Relaxed point defects in K8Sr8Sn8HCl39 (P1)

Each is one defect in a periodic cell, named by the atoms that it adds and removes. Nearby atoms may have rearranged, and its site needn't be the most stable one. Unless it was free, the lattice is the bulk crystal's, which may come from another functional.

One Sn vacancy (Cl78H2K16Sn15Sr16), relaxed in r2SCAN+rVV10:
127
Lattice="8.5949 -0.0019 12.3606 0.1177 0.0304 -24.7138 17.2138 15.8466 24.7018" pbc="T T T"
Sn 2.254 0.417 -18.572
K 4.455 3.615 -16.398
Cl 1.987 1.544 -15.72
Cl 6.749 5.518 -15.062
Cl 4.794 2.639 -13.379
Cl 1.971 0.201 -12.376
Sn 6.796 4.394 -12.239
Cl 9.069 5.273 -11.094
K 4.395 0.38 -10.288
Sr 8.741 0.344 -10.205
Cl 6.724 2.698 -10.045
Cl 10.692 2.438 -9.486
Cl 10.705 6.645 -8.433
Sr 8.697 4.206 -8.329
Cl 8.252 1.321 -7.304
Cl 4.726 1.339 -7.228
Sn 2.203 0.403 -6.154
Sn 10.874 8.312 -6.151
Cl 10.602 3.732 -6.119
Cl 6.727 4.274 -6.067
Cl 12.595 6.58 -5.078
Cl 8.993 6.627 -4.836
K 13.046 11.554 -4.126
K 4.277 3.684 -3.952
Sr 8.688 3.728 -3.98
Cl 6.702 1.323 -3.832
Cl 2.047 1.488 -3.447
Cl 10.697 9.434 -3.418
Cl 15.317 13.435 -2.727
Cl 6.671 5.324 -2.338
Cl 10.689 5.286 -2.252
K 12.996 7.592 -2.086
Sr 8.668 7.715 -2.086
Cl 13.39 10.565 -1.108
Cl 8.164 2.661 -1.033
Cl 4.655 2.751 -0.8
Cl 1.93 0.186 -0.019
Sn 11.201 3.739 -0.004
Sn 6.518 4.079 0.013
Cl 15.373 7.702 0.005
Cl 10.599 8.092 0.049
Sn 15.133 12.274 0.006
H 12.353 5 0.741
Cl 8.656 5.244 0.986
Cl 17.697 13.204 1.251
K 4.255 0.415 2.026
Sr 17.302 8.119 2.147
K 12.999 8.283 2.06
Sr 8.697 0.21 2.163
Cl 6.631 2.735 2.166
Cl 15.331 10.617 2.231
Cl 10.651 2.524 2.749
Cl 15.176 6.405 3.448
Cl 10.53 6.558 3.736
Sr 17.268 12.138 4.02
Cl 19.232 14.588 3.976
Sr 8.622 4.237 4.059
K 12.904 4.307 4.207
Cl 8.183 1.334 4.882
Cl 16.881 9.207 4.925
Cl 4.683 1.331 5.08
Cl 13.341 9.313 5.091
Sn 10.787 8.326 6.119
Cl 10.542 3.689 6.193
Cl 6.694 4.238 6.236
Sn 15.067 7.574 6.157
Cl 19.194 11.587 6.177
Cl 15.341 12.161 6.201
Cl 12.56 6.594 7.181
Cl 21.235 14.543 7.243
Cl 8.982 6.654 7.264
Cl 17.7 14.551 7.392
K 12.973 11.548 8.21
Sr 17.263 11.631 8.347
Cl 15.298 9.195 8.447
Cl 6.679 1.315 8.452
Sr 8.68 3.762 8.456
Cl 10.631 9.395 8.795
Cl 15.243 13.401 9.611
Cl 10.561 5.368 9.997
Cl 19.237 13.143 10.112
Sr 8.676 7.618 10.194
K 12.857 7.604 10.225
Sr 17.268 15.525 10.194
K 21.556 15.528 10.294
Cl 13.288 10.616 11.209
Cl 16.881 10.608 11.151
Cl 8.291 2.73 11.276
Cl 15.204 7.852 12.361
Cl 10.604 8.169 12.37
Sn 19.462 11.514 12.354
Sn 15.015 12.279 12.374
Cl 23.972 15.594 12.398
H 14.2 5.363 13.004
Cl 21.204 13.218 13.453
Cl 17.648 13.156 13.574
Sr 17.145 8.185 14.504
K 12.928 8.381 14.489
Cl 15.225 10.649 14.628
Cl 19.21 10.348 15.098
Cl 15.104 6.397 15.793
Cl 23.901 14.399 15.852
Cl 19.191 14.55 16.298
Sr 17.214 12.138 16.374
K 21.519 12.276 16.473
K 12.797 4.289 16.603
Cl 16.766 9.209 17.293
Cl 13.207 9.303 17.548
Cl 19.14 11.583 18.506
Sn 15.01 7.528 18.588
Cl 15.288 12.172 18.558
Sn 23.691 15.487 18.571
Cl 21.13 14.518 19.622
Cl 17.619 14.562 19.765
Sr 17.212 11.66 20.704
Cl 15.278 9.188 20.775
Cl 19.16 13.148 22.475
Sr 17.208 15.643 22.585
K 21.493 15.533 22.668
Cl 16.836 10.563 23.479
Sn 19.371 11.529 24.722
Cl 23.917 15.574 24.747
Cl 21.14 13.217 25.845
Cl 19.169 10.363 27.466
Cl 23.829 14.355 28.16
K 21.446 12.285 28.876
Sn 23.642 15.492 30.903
